Relaxed structures: Cmc21 Rb2S3(010) on P4/nmm WO3(001)

1 cell of Rb2S3(010) on 2 of WO3(001), with [001] along [110]; the film is strained by +0.5% and −1.8% in the plane and +0.5% along its normal. The learned potential PET-MAD placed the film on the substrate, for up to three pairs of terminations. DFT then relaxed up to 6 Å on each side of the interface, with the rest of the substrate held and the rest of the film rigid, and the same atoms of each slab alone.

The interface (72 O, 16 Rb, 24 S and 24 W atoms), relaxed in r2SCAN+rVV10:
136
Lattice="5.3025 5.3025 0 -5.3025 5.3025 0 0 0 57.6" pbc="T T F"
O 0 2.65 6.693
O 0 7.953 6.693
W 0.006 2.653 8.378
W 0.006 7.955 8.378
O -3.957 4.006 8.643
O -1.36 3.998 8.643
O 1.346 4.006 8.643
O 3.942 3.998 8.643
O -3.952 6.601 8.653
O -1.353 6.601 8.655
O 1.351 6.601 8.653
O 3.949 6.601 8.655
W -2.647 5.304 9.069
W 2.656 5.304 9.069
O -0.003 2.655 10.701
O -0.003 7.958 10.701
O -2.65 5.3 10.787
O 2.653 5.3 10.787
W 0 2.651 12.456
W 0 7.954 12.456
O -1.326 1.326 12.712
O 1.326 1.326 12.712
O -3.977 3.977 12.712
O -1.326 3.977 12.712
O 1.326 3.977 12.712
O 3.977 3.977 12.712
O -1.326 6.628 12.712
O 1.326 6.628 12.712
W -2.651 5.303 12.969
W 2.651 5.303 12.969
O 0 2.651 14.623
O 0 7.954 14.623
O -2.651 5.303 14.722
O 2.651 5.303 14.722
W 0 2.651 16.376
W 0 7.954 16.376
O -1.326 1.326 16.633
O 1.326 1.326 16.633
O -3.977 3.977 16.633
O -1.326 3.977 16.633
O 1.326 3.977 16.633
O 3.977 3.977 16.633
O -1.326 6.628 16.633
O 1.326 6.628 16.633
W -2.651 5.303 16.889
W 2.651 5.303 16.889
O 0 2.651 18.543
O 0 7.954 18.543
O -2.651 5.303 18.642
O 2.651 5.303 18.642
W 0 2.651 20.296
W 0 7.954 20.296
O -1.326 1.326 20.553
O 1.326 1.326 20.553
O -3.977 3.977 20.553
O -1.326 3.977 20.553
O 1.326 3.977 20.553
O 3.977 3.977 20.553
O -1.326 6.628 20.553
O 1.326 6.628 20.553
W -2.651 5.303 20.809
W 2.651 5.303 20.809
O 0 2.651 22.464
O 0 7.954 22.464
O -2.651 5.303 22.563
O 2.651 5.303 22.563
W 0 2.651 24.217
W 0 7.954 24.217
O -1.326 1.326 24.473
O 1.326 1.326 24.473
O -3.977 3.977 24.473
O -1.326 3.977 24.473
O 1.326 3.977 24.473
O 3.977 3.977 24.473
O -1.326 6.628 24.473
O 1.326 6.628 24.473
W -2.651 5.297 24.758
W 2.655 5.301 24.764
O -0.076 2.651 26.388
O 0.022 8.053 26.388
O -2.642 5.277 26.512
O 2.664 5.285 26.517
W -0.024 2.627 28.107
W 0.018 7.98 28.106
O 1.295 1.351 28.487
O 1.275 3.938 28.52
O -1.283 6.668 28.452
O 1.301 6.666 28.51
O -1.319 1.333 28.595
O -1.299 3.946 28.635
O 1.309 9.278 28.618
O -1.305 9.244 28.655
W -2.643 5.322 28.785
W 2.628 5.294 28.814
O 2.475 5.249 30.52
O -2.541 5.511 30.483
Rb -0.27 4.274 31.634
Rb -1.618 8.253 31.764
S -0.521 0.924 32.535
S -3.693 3.744 32.858
S -3.994 5.713 33.232
S 1.323 5.845 34.061
S 1.73 3.827 34.426
S -0.706 6.163 34.435
Rb -1.468 2.881 35.056
Rb -0.411 9.349 35.49
Rb -3.007 6.754 36.903
Rb 1.078 5.554 37.248
S -0.997 1.094 37.84
S -3.327 3.497 37.841
S -1.327 3.105 38.285
S -1.329 8.409 39.236
S 1.973 3.499 39.678
S -0.998 6.398 39.681
Rb -4.224 5.553 40.272
Rb 2.296 6.756 40.615
Rb -0.356 4.103 42.114
Rb -1.573 8.205 42.459
S -0.676 0.846 43.051
S -3.648 3.745 43.051
S -3.978 5.757 43.495
S 1.323 5.758 44.446
S 1.653 3.747 44.892
S -0.678 6.15 44.888
Rb -1.572 2.902 45.483
Rb -0.356 9.407 45.825
Rb -2.962 6.793 47.337
Rb 1.052 5.504 47.648
S -0.966 1.109 48.284
S -3.356 3.492 48.285
S -1.342 3.123 48.73
S -1.335 8.433 49.718
S 1.959 3.493 50.146
S -0.97 6.424 50.138
Rb -4.119 5.638 50.669
Rb 2.196 6.651 50.861

The strained slab of Cmc21 Rb2S3(010) alone (16 Rb and 24 S atoms), relaxed in r2SCAN+rVV10:
40
Lattice="5.3025 5.3025 0 -5.3025 5.3025 0 0 0 32" pbc="T T F"
Rb -0.472 4.042 6.53
Rb -1.491 8.329 6.693
S -0.715 0.871 7.223
S -3.646 3.809 7.223
S -3.996 5.83 7.637
S 1.304 5.826 8.655
S 1.665 3.805 9.092
S -0.719 6.183 9.088
Rb -1.619 2.895 9.708
Rb -0.319 9.497 10.001
Rb -3.028 6.797 11.538
Rb 1.058 5.596 11.883
S -1.017 1.136 12.475
S -3.347 3.539 12.475
S -1.347 3.148 12.92
S -1.349 8.451 13.87
S 1.953 3.542 14.313
S -1.018 6.44 14.316
Rb -4.244 5.595 14.907
Rb 2.276 6.798 15.25
Rb -0.376 4.145 16.748
Rb -1.593 8.248 17.093
S -0.696 0.888 17.686
S -3.668 3.788 17.686
S -3.998 5.799 18.13
S 1.302 5.8 19.081
S 1.633 3.789 19.526
S -0.699 6.193 19.523
Rb -1.593 2.944 20.118
Rb -0.376 9.45 20.46
Rb -2.982 6.835 21.971
Rb 1.032 5.546 22.283
S -0.986 1.152 22.918
S -3.376 3.534 22.92
S -1.362 3.165 23.365
S -1.355 8.476 24.353
S 1.939 3.535 24.781
S -0.99 6.466 24.773
Rb -4.139 5.681 25.304
Rb 2.175 6.694 25.495

The strained slab of Cmc21 Rb2S3(010) alone (16 Rb and 24 S atoms), relaxed in r2SCAN+rVV10:
40
Lattice="5.3025 5.3025 0 -5.3025 5.3025 0 0 0 33.6" pbc="T T F"
S 2.548 3.124 6.873
S 0.611 3.602 7.497
S -2.228 6.498 7.481
Rb -0.11 0.415 7.683
Rb 0.921 6.744 8.305
Rb -1.587 4.272 9.826
Rb 2.509 3.055 10.085
S 3.377 6.29 10.585
S 0.45 9.208 10.58
S 0.085 0.614 11.02
S 0.123 5.93 12.068
S 0.448 3.912 12.511
S -1.884 6.316 12.507
Rb -2.778 3.067 13.102
Rb 3.741 4.27 13.444
Rb 1.09 1.617 14.943
Rb -0.127 5.719 15.288
S 3.1 6.562 15.88
S 0.77 8.965 15.88
S -2.532 3.271 16.325
S 2.768 3.272 17.275
S 0.767 3.665 17.718
S -2.204 6.563 17.721
Rb -0.127 0.416 18.312
Rb 1.09 6.921 18.654
Rb -1.562 4.269 20.153
Rb 2.524 3.068 20.498
S 3.421 6.314 21.091
S 0.449 9.213 21.09
S 0.119 0.62 21.535
S 0.075 5.907 22.582
S 0.452 3.901 23.03
S -1.931 6.285 23.022
Rb -2.806 3.028 23.503
Rb 3.719 4.253 23.756
Rb 0.886 1.419 25.223
Rb -0.123 5.714 25.884
S 3.069 6.489 26.17
S 0.652 8.907 26.175
S -2.701 3.136 26.715
